Relaxed structures from a DFT study of interstitial Cu at the double Shockley stacking fault (6,2) on (0001) in SiC (P63mc); 4H polytype

They can include metastable forms, forms that only their symmetry keeps from distorting, and reference structures, such as a clean host or a free molecule. Many lattices were held, and may come from another functional. Learned potentials proposed many of the starting structures, and made any amorphous part.

A periodic cell with the fault and a point defect at one site (144 C, 1 Cu and 144 Si atoms, charge +1), relaxed in r2SCAN:
289
Lattice="9.2277 -5.3276 0 0 10.6552 0 -1.538 0.8879 30.1994" pbc="T T T"
Si 4.614 -2.663 0.003
Si 7.69 -2.663 0.003
Si 0 0 0.003
Si 3.076 0 0.004
Si 6.152 0 0.003
Si 1.538 2.664 0.004
Si 4.614 2.664 0.004
Si 7.69 2.664 0.003
Si 0 5.328 0.003
Si 3.076 5.328 0.003
Si 6.152 5.328 0.003
Si 1.538 7.992 0.003
C 4.614 -2.664 1.89
C 7.69 -2.664 1.89
C 0 0 1.89
C 3.076 0 1.891
C 6.152 0 1.89
C 1.538 2.664 1.891
C 4.614 2.664 1.891
C 7.69 2.664 1.89
C 0 5.328 1.89
C 3.076 5.328 1.89
C 6.152 5.328 1.89
C 1.538 7.992 1.89
Si 7.69 -4.44 2.515
Si 3.076 -1.776 2.516
Si 6.152 -1.776 2.515
Si 1.538 0.888 2.516
Si 4.614 0.888 2.516
Si 7.69 0.888 2.515
Si 0 3.552 2.516
Si 3.076 3.552 2.516
Si 6.152 3.552 2.516
Si 1.538 6.216 2.515
Si 4.614 6.216 2.515
Si 0 8.879 2.515
C 7.689 -4.44 4.409
C 3.076 -1.776 4.411
C 6.152 -1.776 4.409
C 1.537 0.888 4.412
C 4.614 0.888 4.412
C 7.69 0.888 4.409
C 0 3.552 4.411
C 3.076 3.552 4.412
C 6.151 3.552 4.411
C 1.538 6.216 4.409
C 4.613 6.216 4.409
C -0.001 8.879 4.409
Si 4.614 -2.663 5.026
Si 7.689 -2.664 5.025
Si 3.076 0 5.028
Si 6.152 0 5.026
Si 1.537 2.664 5.028
Si 4.614 2.664 5.028
Si 7.69 2.663 5.026
Si 0 5.329 5.026
Si 3.076 5.329 5.026
Si 6.151 5.328 5.026
Si 1.537 7.992 5.025
Si -0.001 10.655 5.026
C 4.615 -2.663 6.916
C 7.689 -2.665 6.916
C 3.075 0 6.919
C 6.154 -0.001 6.917
C 1.537 2.665 6.919
C 4.613 2.664 6.919
C 7.689 2.662 6.916
C 0.001 5.329 6.916
C 3.075 5.332 6.917
C 6.149 5.329 6.916
C 1.535 7.993 6.916
C -0.004 10.654 6.917
Si 6.151 -3.551 7.542
Si 4.615 -0.888 7.538
Si 7.695 -0.891 7.536
Si -0.003 1.775 7.538
Si 3.075 1.776 7.541
Si 6.153 1.775 7.538
Si 1.538 4.442 7.538
Si 4.613 4.442 7.538
Si 7.683 4.437 7.536
Si -0.001 7.104 7.542
Si 3.075 7.111 7.536
Si 1.535 9.767 7.538
C 6.151 -3.552 9.443
C 4.62 -0.887 9.437
C 7.704 -0.896 9.432
C -0.003 1.77 9.437
C 3.075 1.776 9.44
C 6.154 1.77 9.437
C 1.541 4.445 9.437
C 4.61 4.445 9.437
C 7.675 4.431 9.432
C 0 7.104 9.443
C 3.076 7.121 9.432
C 1.531 9.768 9.437
Si 3.076 -0.003 10.045
Si 6.172 -0.012 10.028
Si 1.535 2.666 10.045
Si 4.616 2.666 10.045
Si 3.076 5.351 10.028
Si -0.02 10.644 10.028
Si 4.617 -2.659 10.061
Si 7.692 -2.669 10.061
Si 7.687 2.659 10.061
Si 0.005 5.329 10.061
Si 6.146 5.328 10.061
Si 1.534 7.996 10.061
C 3.076 -0.027 11.934
C 6.236 -0.049 11.922
C 1.515 2.677 11.934
C 4.637 2.677 11.934
C 3.076 5.425 11.922
C -0.084 10.607 11.923
C 4.622 -2.651 11.957
C 7.697 -2.678 11.957
C 7.683 2.65 11.957
C 0.015 5.328 11.957
C 6.137 5.328 11.957
C 1.53 8.004 11.957
Si 1.385 0.799 12.517
Si 4.768 0.799 12.516
Si 3.076 3.729 12.516
Si 6.17 -1.804 12.592
Si 7.723 0.886 12.592
Si -0.008 3.556 12.592
Si 6.16 3.556 12.592
Si 1.523 6.245 12.592
Si 4.629 6.245 12.592
Si 7.657 6.213 12.592
Si -0.018 8.852 12.592
Si 3.076 8.87 12.592
Cu 3.077 1.776 13.252
C 3.077 -1.776 14.48
C 6.157 -1.78 14.479
C 1.513 0.872 14.506
C 4.641 0.872 14.505
C 7.695 0.885 14.479
C 0.001 3.551 14.48
C 3.077 3.581 14.506
C 6.152 3.551 14.48
C 1.538 6.22 14.479
C 4.615 6.22 14.479
C 7.686 6.213 14.479
C -0.003 8.876 14.479
Si 6.153 -3.552 15.117
Si 4.618 -0.903 15.122
Si 7.691 -0.889 15.116
Si -0.013 1.78 15.122
Si 6.167 1.78 15.122
Si 1.528 4.449 15.122
Si 4.626 4.449 15.122
Si 7.69 4.439 15.116
Si 0.001 7.103 15.117
Si 3.077 7.103 15.116
Si 1.536 9.752 15.122
Si 3.077 1.775 15.324
C 6.153 -3.553 17
C 4.614 -0.892 17.007
C 7.689 -0.888 16.999
C 0 1.778 17.007
C 6.155 1.778 17.007
C 1.536 4.439 17.007
C 4.619 4.439 17.007
C 7.693 4.44 17
C 0.002 7.103 17
C 3.078 7.1 16.999
C 1.541 9.763 17.007
C 3.077 1.775 17.117
Si 7.687 -2.662 17.638
Si 0.001 -0.001 17.637
Si 6.154 -0.001 17.637
Si 7.695 2.666 17.638
Si -0.003 5.329 17.638
Si 3.078 5.327 17.637
Si 6.158 5.329 17.638
Si 1.54 7.986 17.638
Si 4.615 7.986 17.638
Si 3.077 -0.029 17.67
Si 1.515 2.677 17.671
Si 4.64 2.677 17.67
C 7.689 -2.663 19.519
C 0.002 0 19.518
C 3.077 -0.008 19.538
C 6.153 0 19.518
C 1.532 2.667 19.538
C 4.622 2.667 19.538
C 7.693 2.665 19.519
C -0.001 5.328 19.519
C 3.077 5.326 19.518
C 6.156 5.327 19.519
C 1.54 7.988 19.519
C 4.615 7.988 19.519
Si 7.692 -4.439 20.15
Si 6.152 -1.777 20.15
Si 7.69 0.889 20.15
Si 1.538 6.214 20.15
Si 4.616 6.214 20.15
Si 0.003 8.879 20.15
Si 1.536 0.886 20.158
Si 4.618 0.886 20.158
Si -0.006 3.555 20.158
Si 3.077 3.554 20.158
Si 6.16 3.555 20.158
Si 3.077 8.871 20.158
C 7.69 -4.439 22.03
C 6.151 -1.776 22.03
C 1.538 0.888 22.035
C 4.615 0.888 22.035
C 7.689 0.889 22.03
C -0.003 3.554 22.035
C 3.076 3.553 22.035
C 6.155 3.554 22.035
C 1.538 6.215 22.03
C 4.614 6.215 22.03
C 0.001 8.88 22.03
C 3.076 8.876 22.035
Si 6.152 -3.552 22.664
Si 1.538 -0.889 22.667
Si 4.614 -0.889 22.667
Si 7.688 -0.887 22.667
Si -0.001 1.777 22.667
Si 3.076 1.776 22.667
Si 6.153 1.777 22.667
Si 1.537 4.44 22.667
Si 4.615 4.44 22.667
Si 7.692 4.441 22.667
Si 0 7.104 22.664
Si 3.076 7.101 22.667
C 6.152 -3.551 24.552
C 1.538 -0.888 24.554
C 4.613 -0.888 24.554
C 7.688 -0.887 24.554
C -0.001 1.777 24.554
C 3.076 1.776 24.554
C 6.152 1.777 24.554
C 1.537 4.44 24.554
C 4.614 4.44 24.554
C 7.691 4.441 24.554
C 0 7.104 24.552
C 3.076 7.103 24.554
Si 7.69 -4.439 25.179
Si 3.076 -1.776 25.178
Si 6.151 -1.776 25.179
Si 1.538 0.888 25.179
Si 4.614 0.888 25.179
Si 7.69 0.889 25.179
Si -0.001 3.552 25.178
Si 3.076 3.552 25.179
Si 6.152 3.553 25.178
Si 1.538 6.216 25.179
Si 4.614 6.216 25.179
Si 0 8.88 25.179
C 7.689 -4.439 27.061
C 3.076 -1.776 27.061
C 6.152 -1.776 27.061
C 1.538 0.888 27.061
C 4.614 0.888 27.061
C 7.69 0.889 27.061
C 0 3.552 27.061
C 3.076 3.552 27.061
C 6.152 3.552 27.061
C 1.538 6.216 27.061
C 4.614 6.216 27.061
C 0 8.88 27.061
Si 4.614 -2.663 27.691
Si 7.69 -2.663 27.691
Si 0 0 27.691
Si 3.076 0 27.691
Si 6.152 0.001 27.691
Si 1.538 2.664 27.691
Si 4.614 2.664 27.691
Si 7.69 2.664 27.691
Si 0 5.328 27.691
Si 3.076 5.328 27.691
Si 6.152 5.328 27.691
Si 1.538 7.992 27.691
C 4.614 -2.664 29.582
C 7.69 -2.663 29.582
C 0 0 29.582
C 3.076 0 29.582
C 6.152 0 29.582
C 1.538 2.664 29.582
C 4.614 2.664 29.582
C 7.69 2.664 29.582
C 0 5.328 29.582
C 3.076 5.328 29.582
C 6.152 5.328 29.582
C 1.538 7.992 29.582

A periodic cell with the fault and a point defect at one site (144 C, 1 Cu and 144 Si atoms, charge +1), relaxed in r2SCAN:
289
Lattice="9.2277 -5.3276 0 0 10.6552 0 -1.538 0.8879 30.1994" pbc="T T T"
Si 4.615 -2.664 0.014
Si 7.691 -2.664 0.015
Si 0 0 0.015
Si 3.076 0 0.015
Si 6.153 0 0.014
Si 1.538 2.664 0.015
Si 4.614 2.664 0.015
Si 7.69 2.664 0.015
Si 0 5.328 0.015
Si 3.076 5.328 0.015
Si 6.152 5.328 0.015
Si 1.538 7.991 0.014
C 4.615 -2.664 1.897
C 7.691 -2.664 1.897
C 0.001 0 1.897
C 3.077 0 1.897
C 6.153 0 1.897
C 1.539 2.664 1.897
C 4.615 2.664 1.897
C 7.691 2.663 1.897
C 0.001 5.327 1.897
C 3.077 5.327 1.897
C 6.153 5.327 1.897
C 1.539 7.991 1.897
Si 7.691 -4.44 2.527
Si 3.077 -1.776 2.527
Si 6.153 -1.776 2.527
Si 1.539 0.888 2.527
Si 4.615 0.888 2.527
Si 7.691 0.887 2.527
Si 0.001 3.551 2.527
Si 3.077 3.551 2.527
Si 6.153 3.551 2.527
Si 1.539 6.215 2.527
Si 4.615 6.215 2.527
Si 0.001 8.879 2.527
C 7.692 -4.44 4.417
C 3.078 -1.777 4.417
C 6.154 -1.777 4.417
C 1.54 0.887 4.417
C 4.616 0.887 4.417
C 7.692 0.887 4.417
C 0.002 3.551 4.417
C 3.078 3.551 4.417
C 6.154 3.551 4.417
C 1.54 6.215 4.417
C 4.616 6.215 4.417
C 0.002 8.879 4.417
Si 4.616 -2.664 5.038
Si 7.692 -2.664 5.038
Si 0.002 -0.001 5.038
Si 3.078 -0.001 5.037
Si 6.154 -0.001 5.038
Si 1.54 2.663 5.038
Si 4.616 2.663 5.038
Si 7.692 2.663 5.038
Si 0.002 5.327 5.038
Si 3.078 5.327 5.038
Si 6.154 5.327 5.038
Si 1.54 7.991 5.038
C 4.615 -2.664 6.924
C 7.691 -2.664 6.924
C 0.001 -0.001 6.923
C 3.078 -0.001 6.923
C 6.153 -0.001 6.924
C 1.539 2.664 6.923
C 4.615 2.663 6.924
C 7.691 2.663 6.924
C 0.001 5.327 6.924
C 3.077 5.327 6.924
C 6.153 5.327 6.924
C 1.539 7.991 6.924
Si 6.153 -3.552 7.55
Si 1.539 -0.888 7.549
Si 7.691 -0.888 7.55
Si 0.002 1.775 7.549
Si 3.077 1.775 7.549
Si 6.153 1.775 7.55
Si 4.615 4.439 7.55
Si 0.001 7.103 7.55
Si 3.077 7.103 7.55
Si 4.615 -0.888 7.55
Si 1.539 4.439 7.55
Si 7.691 4.439 7.55
C 6.154 -3.553 9.444
C 1.54 -0.888 9.443
C 4.616 -0.889 9.445
C 7.692 -0.889 9.444
C 0.002 1.775 9.443
C 3.077 1.775 9.443
C 6.153 1.775 9.444
C 1.539 4.44 9.445
C 4.615 4.439 9.444
C 7.691 4.439 9.445
C 0.001 7.104 9.444
C 3.078 7.104 9.444
Si 4.616 -2.665 10.062
Si 7.693 -2.665 10.06
Si 0.002 -0.001 10.061
Si 3.078 -0.001 10.061
Si 6.154 -0.001 10.062
Si 1.54 2.663 10.061
Si 4.614 2.662 10.06
Si 7.691 2.663 10.062
Si 0.002 5.328 10.062
Si 3.078 5.328 10.062
Si 6.153 5.327 10.062
Si 1.54 7.992 10.06
C 4.618 -2.665 11.953
C 7.695 -2.666 11.95
C 0.002 -0.001 11.952
C 3.078 -0.001 11.952
C 6.156 -0.002 11.953
C 1.54 2.663 11.952
C 4.612 2.661 11.95
C 7.689 2.662 11.953
C 0.002 5.329 11.953
C 3.077 5.329 11.953
C 6.152 5.325 11.953
C 1.54 7.995 11.95
Si 3.08 -1.777 12.568
Si 6.16 -1.78 12.567
Si 1.54 0.887 12.57
Si 4.617 0.886 12.568
Si 7.692 0.887 12.575
Si 6.148 3.548 12.567
Si 0.003 3.553 12.569
Si 3.077 3.553 12.568
Si 1.54 6.222 12.567
Si 4.616 6.215 12.574
Si 7.691 6.213 12.568
Si 0 8.879 12.568
C 3.084 -1.776 14.464
C 6.168 -1.785 14.459
C 1.54 0.887 14.466
C 4.618 0.882 14.464
C 7.692 0.887 14.47
C 6.139 3.543 14.459
C 0.006 3.555 14.464
C 3.074 3.556 14.464
C 1.54 6.231 14.459
C 4.616 6.215 14.47
C 7.69 6.209 14.464
C -0.004 8.879 14.464
Si 4.636 -0.9 15.057
Si 7.697 -0.888 15.09
Si -0.001 1.777 15.074
Si 3.08 1.777 15.074
Si 6.152 1.77 15.09
Si 4.61 4.44 15.09
Si 7.672 4.427 15.058
Si 1.54 4.462 15.058
Si -0.002 7.107 15.09
Si 3.081 7.107 15.09
Si 6.156 7.098 15.09
Si 1.54 9.764 15.074
C 4.701 -0.938 16.951
C 7.707 -0.888 16.986
C -0.022 1.789 16.963
C 3.101 1.789 16.963
C 6.146 1.762 16.986
C 4.6 4.44 16.986
C 7.606 4.39 16.952
C 1.539 4.537 16.952
C -0.007 7.116 16.986
C 3.086 7.116 16.986
C 6.16 7.089 16.986
C 1.54 9.74 16.963
Si 3.233 -0.091 17.546
Si 1.539 2.843 17.546
Si -0.154 10.566 17.547
Si 7.683 -2.66 17.621
Si 6.187 -0.003 17.621
Si 7.673 2.636 17.621
Si 4.623 2.668 17.621
Si 6.12 5.325 17.621
Si -0.014 5.357 17.621
Si 3.092 5.357 17.621
Si 1.539 7.982 17.621
Si 4.634 7.963 17.621
Cu 1.541 0.887 18.271
C 4.619 -2.667 19.507
C 7.69 -2.664 19.509
C 3.103 -0.016 19.533
C 6.157 -0.002 19.507
C 1.538 2.694 19.533
C 4.614 2.664 19.509
C 7.686 2.661 19.507
C 0 5.333 19.507
C 3.077 5.333 19.507
C 6.147 5.326 19.507
C 1.538 7.992 19.509
C -0.026 10.64 19.533
Si 6.153 -1.776 20.144
Si 7.69 0.888 20.145
Si 6.151 3.552 20.144
Si 1.538 6.216 20.144
Si 4.614 6.216 20.145
Si 4.629 0.892 20.15
Si -0.011 3.562 20.15
Si 3.087 3.562 20.15
Si 7.675 6.22 20.15
Si -0.003 8.865 20.15
Si 3.08 8.865 20.15
Si 1.538 0.888 20.347
C 7.688 -4.437 22.034
C 6.15 -1.774 22.027
C 4.615 0.891 22.034
C 7.689 0.888 22.027
C -0.003 3.552 22.034
C 3.078 3.553 22.034
C 6.153 3.553 22.027
C 1.538 6.214 22.027
C 4.614 6.216 22.026
C 0.001 8.877 22.034
C 3.074 8.877 22.034
C 1.537 0.889 22.14
Si 6.147 -3.549 22.669
Si 4.614 -0.888 22.669
Si 7.686 -0.885 22.669
Si -0.024 1.79 22.701
Si 3.099 1.79 22.701
Si 6.156 1.778 22.669
Si 1.537 4.441 22.669
Si 4.617 4.443 22.669
Si 7.689 4.44 22.669
Si -0.001 7.099 22.669
Si 3.076 7.099 22.669
Si 1.538 9.74 22.701
C 6.149 -3.55 24.556
C 4.612 -0.887 24.556
C 7.688 -0.886 24.556
C -0.007 1.78 24.573
C 3.081 1.78 24.573
C 6.153 1.777 24.556
C 1.537 4.439 24.556
C 4.615 4.441 24.556
C 7.69 4.441 24.556
C -0.001 7.102 24.556
C 3.075 7.102 24.556
C 1.537 9.761 24.574
Si 6.151 -1.775 25.186
Si 1.537 0.888 25.193
Si 4.618 0.888 25.192
Si 7.689 0.888 25.186
Si -0.002 3.557 25.192
Si 3.077 3.557 25.192
Si 6.152 3.553 25.186
Si 1.537 6.215 25.186
Si 4.613 6.216 25.186
Si 7.684 6.215 25.192
Si -0.004 8.876 25.192
Si 3.079 8.876 25.192
C 3.078 -1.777 27.069
C 6.152 -1.776 27.066
C 1.538 0.888 27.07
C 4.616 0.887 27.069
C 7.69 0.888 27.066
C 0 3.554 27.069
C 3.076 3.554 27.069
C 6.152 3.552 27.066
C 1.538 6.216 27.066
C 4.614 6.216 27.066
C 7.688 6.215 27.069
C -0.002 8.878 27.069
Si 4.615 -2.664 27.702
Si 7.69 -2.664 27.702
Si -0.001 -0.001 27.703
Si 3.077 0 27.703
Si 6.153 -0.001 27.702
Si 1.538 2.665 27.703
Si 4.614 2.664 27.702
Si 7.689 2.663 27.702
Si 0 5.329 27.702
Si 3.076 5.329 27.702
Si 6.151 5.327 27.703
Si 1.538 7.991 27.702
C 4.615 -2.664 29.589
C 7.69 -2.664 29.589
C 0 0 29.589
C 3.077 0 29.589
C 6.153 0 29.589
C 1.538 2.664 29.589
C 4.614 2.664 29.589
C 7.69 2.664 29.589
C 0.001 5.328 29.589
C 3.076 5.328 29.589
C 6.152 5.327 29.589
C 1.538 7.992 29.589

A periodic cell with the fault and a point defect at one site (144 C, 1 Cu and 144 Si atoms, charge +1), relaxed in r2SCAN:
289
Lattice="9.2277 -5.3276 0 0 10.6552 0 -1.538 0.8879 30.1994" pbc="T T T"
C 4.618 -2.662 1.886
C 7.693 -2.674 1.886
C 3.076 -0.017 1.87
C 6.191 -0.027 1.862
C 1.527 2.667 1.87
C 4.625 2.667 1.871
C 7.687 2.654 1.886
C 0.007 5.325 1.886
C 6.146 5.325 1.886
C 3.076 5.369 1.861
C 1.535 7.993 1.886
C -0.039 10.629 1.861
Si 6.16 -1.791 2.519
Si 1.469 0.844 2.452
Si 4.683 0.844 2.452
Si 7.704 0.883 2.519
Si -0.006 3.552 2.514
Si 3.076 3.628 2.452
Si 6.158 3.552 2.514
Si 1.533 6.225 2.518
Si 4.62 6.225 2.518
Si 7.676 6.211 2.518
Si -0.008 8.864 2.518
Si 3.076 8.868 2.514
Cu 3.077 1.772 3.815
C 6.154 -1.784 4.415
C 1.473 0.847 4.439
C 4.678 0.846 4.439
C 7.695 0.884 4.415
C -0.028 3.564 4.414
C 3.075 3.623 4.439
C 6.179 3.564 4.414
C 1.535 6.217 4.415
C 4.617 6.217 4.415
C 7.684 6.212 4.415
C 3.076 8.844 4.414
C -0.003 8.871 4.415
Si 7.678 -2.673 5.05
Si 7.701 2.655 5.05
Si -0.001 5.336 5.049
Si 6.152 5.336 5.049
Si 1.527 7.981 5.05
Si 4.624 7.981 5.05
Si 3.076 -0.107 5.116
Si 6.185 -0.023 5.06
Si 1.448 2.711 5.116
Si 4.703 2.712 5.117
Si 3.076 5.363 5.06
Si -0.034 10.632 5.06
C 7.689 -2.669 6.933
C 6.157 -0.007 6.939
C 7.689 2.659 6.933
C 0 5.325 6.933
C 3.075 5.332 6.939
C 6.149 5.325 6.933
C 1.535 7.989 6.933
C 4.614 7.989 6.933
C -0.008 10.648 6.939
C 3.075 -0.012 6.962
C 1.529 2.665 6.962
C 4.62 2.665 6.962
Si 4.625 -0.898 7.585
Si 7.694 -0.894 7.577
Si -0.013 1.766 7.585
Si 3.075 1.773 7.58
Si 6.162 1.766 7.585
Si 1.537 4.45 7.585
Si 7.683 4.433 7.577
Si 4.613 4.45 7.585
Si -0.001 7.1 7.575
Si 3.075 7.106 7.577
Si 6.151 7.1 7.575
Si 1.525 9.757 7.586
C 4.615 -0.892 9.466
C 7.691 -0.892 9.462
C -0.004 1.771 9.466
C 3.075 1.773 9.46
C 6.153 1.771 9.466
C 1.537 4.44 9.466
C 4.612 4.44 9.466
C 7.686 4.435 9.462
C -0.001 7.101 9.461
C 3.075 7.104 9.462
C 6.15 7.101 9.461
C 1.534 9.764 9.466
Si 7.687 -2.667 10.095
Si 3.075 -0.004 10.093
Si 6.153 -0.005 10.096
Si 1.536 2.662 10.093
Si 4.614 2.662 10.093
Si 7.69 2.661 10.095
Si -0.002 5.326 10.095
Si 3.075 5.328 10.096
Si 6.151 5.326 10.095
Si 1.536 7.988 10.095
Si 4.613 7.988 10.095
Si -0.004 10.651 10.096
C 7.688 -2.667 11.973
C 3.075 -0.003 11.972
C 6.152 -0.003 11.974
C 1.537 2.661 11.972
C 4.613 2.661 11.972
C 7.689 2.661 11.973
C -0.001 5.325 11.973
C 3.075 5.326 11.974
C 6.151 5.325 11.973
C 1.537 7.988 11.973
C 4.613 7.988 11.974
C -0.002 10.652 11.974
Si 6.151 -1.779 12.604
Si 1.537 0.885 12.603
Si 4.613 0.885 12.603
Si 7.689 0.885 12.604
Si -0.001 3.549 12.603
Si 3.075 3.549 12.603
Si 6.151 3.549 12.603
Si 1.537 6.213 12.604
Si 4.613 6.213 12.604
Si 7.689 6.213 12.604
Si -0.001 8.876 12.605
Si 3.075 8.877 12.603
C 6.151 -1.778 14.485
C 1.537 0.886 14.484
C 4.613 0.886 14.484
C 7.689 0.886 14.485
C 0 3.549 14.484
C 3.075 3.549 14.484
C 6.151 3.549 14.484
C 1.537 6.213 14.485
C 4.613 6.213 14.485
C 7.689 6.213 14.485
C 0 8.877 14.485
C 3.075 8.877 14.484
Si 4.613 -0.89 15.113
Si 7.689 -0.89 15.113
Si 0 1.773 15.113
Si 3.075 1.774 15.112
Si 6.151 1.773 15.113
Si 1.537 4.437 15.113
Si 4.613 4.437 15.113
Si 7.689 4.437 15.113
Si 0 7.101 15.113
Si 3.075 7.101 15.113
Si 6.151 7.101 15.113
Si 1.538 9.765 15.113
C 4.614 -0.891 16.996
C 7.69 -0.891 16.996
C 0 1.773 16.996
C 3.076 1.773 16.996
C 6.152 1.773 16.996
C 1.538 4.437 16.996
C 4.614 4.437 16.996
C 7.69 4.437 16.996
C 0 7.101 16.996
C 3.076 7.101 16.996
C 6.152 7.101 16.996
C 1.538 9.765 16.996
Si 7.69 -2.667 17.622
Si 3.076 -0.003 17.622
Si 6.152 -0.003 17.622
Si 1.538 2.661 17.622
Si 4.614 2.661 17.622
Si 7.69 2.661 17.622
Si 0 5.325 17.622
Si 3.076 5.325 17.622
Si 6.152 5.325 17.622
Si 1.538 7.989 17.622
Si 4.614 7.989 17.622
Si 0 10.652 17.622
C 7.69 -2.667 19.507
C 3.076 -0.003 19.507
C 6.152 -0.003 19.507
C 1.538 2.661 19.507
C 4.614 2.661 19.507
C 7.69 2.661 19.507
C 0 5.325 19.507
C 3.076 5.325 19.507
C 6.152 5.325 19.507
C 1.538 7.989 19.507
C 4.614 7.989 19.507
C 0 10.653 19.507
Si 6.152 -1.779 20.13
Si 1.538 0.885 20.131
Si 4.613 0.885 20.13
Si 7.689 0.885 20.13
Si 0 3.549 20.131
Si 3.076 3.549 20.13
Si 6.152 3.549 20.13
Si 1.538 6.213 20.13
Si 4.614 6.213 20.13
Si 7.69 6.213 20.13
Si 0 8.877 20.13
Si 3.076 8.877 20.13
C 6.151 -1.778 22.017
C 1.537 0.886 22.017
C 4.613 0.886 22.017
C 7.689 0.885 22.017
C 0 3.549 22.017
C 3.075 3.549 22.017
C 6.151 3.549 22.017
C 1.537 6.213 22.017
C 4.613 6.213 22.017
C 7.689 6.213 22.017
C 0 8.877 22.017
C 3.075 8.877 22.017
Si 4.613 -0.89 22.643
Si 7.689 -0.89 22.644
Si -0.001 1.773 22.644
Si 3.075 1.773 22.644
Si 6.151 1.773 22.643
Si 1.537 4.437 22.644
Si 4.613 4.437 22.644
Si 7.689 4.437 22.643
Si 0 7.101 22.643
Si 3.075 7.101 22.643
Si 6.151 7.101 22.643
Si 1.537 9.765 22.644
C 4.614 -0.891 24.538
C 7.69 -0.891 24.538
C 0 1.773 24.539
C 3.076 1.773 24.539
C 6.152 1.773 24.537
C 1.538 4.437 24.539
C 4.614 4.437 24.538
C 7.69 4.437 24.538
C 0 7.101 24.537
C 3.076 7.101 24.537
C 6.152 7.101 24.537
C 1.538 9.764 24.538
Si 6.152 -1.779 25.155
Si 1.538 0.885 25.156
Si 4.615 0.885 25.155
Si 7.69 0.885 25.155
Si 0 3.549 25.156
Si 3.076 3.549 25.156
Si 6.152 3.548 25.155
Si 1.538 6.213 25.155
Si 4.614 6.213 25.155
Si 7.689 6.212 25.155
Si 0 8.876 25.155
Si 3.077 8.876 25.155
C 6.152 -1.78 27.046
C 1.539 0.884 27.048
C 4.616 0.883 27.047
C 7.691 0.885 27.046
C 0 3.549 27.047
C 3.077 3.548 27.047
C 6.153 3.547 27.046
C 1.539 6.214 27.047
C 4.614 6.213 27.046
C 7.689 6.211 27.046
C 0 8.876 27.046
C 3.078 8.876 27.046
Si 7.689 -2.668 27.668
Si 3.078 -0.004 27.668
Si 6.156 -0.006 27.668
Si 1.539 2.66 27.669
Si 4.616 2.659 27.668
Si 7.69 2.66 27.672
Si 0.001 5.326 27.669
Si 3.077 5.326 27.668
Si 6.149 5.322 27.668
Si 1.539 7.992 27.668
Si 4.615 7.988 27.672
Si -0.001 10.651 27.668
C 7.688 -2.671 29.567
C 3.081 -0.004 29.567
C 6.162 -0.009 29.565
C 1.539 2.66 29.569
C 4.617 2.656 29.567
C 7.691 2.66 29.573
C 0.003 5.328 29.567
C 3.075 5.328 29.567
C 6.144 5.319 29.565
C 1.539 7.998 29.565
C 4.615 7.988 29.573
C -0.004 10.651 29.567
Si 3.079 -1.778 30.19
Si 6.154 -1.782 30.19
Si 1.539 0.88 30.173
Si 4.627 0.877 30.17
Si -0.003 3.55 30.174
Si 3.08 3.55 30.174
Si 6.152 3.545 30.19
Si -1.534 6.212 30.19
Si 1.539 6.226 30.17
Si 4.612 6.212 30.189
Si 7.678 6.204 30.17
Si -0.001 8.878 30.19
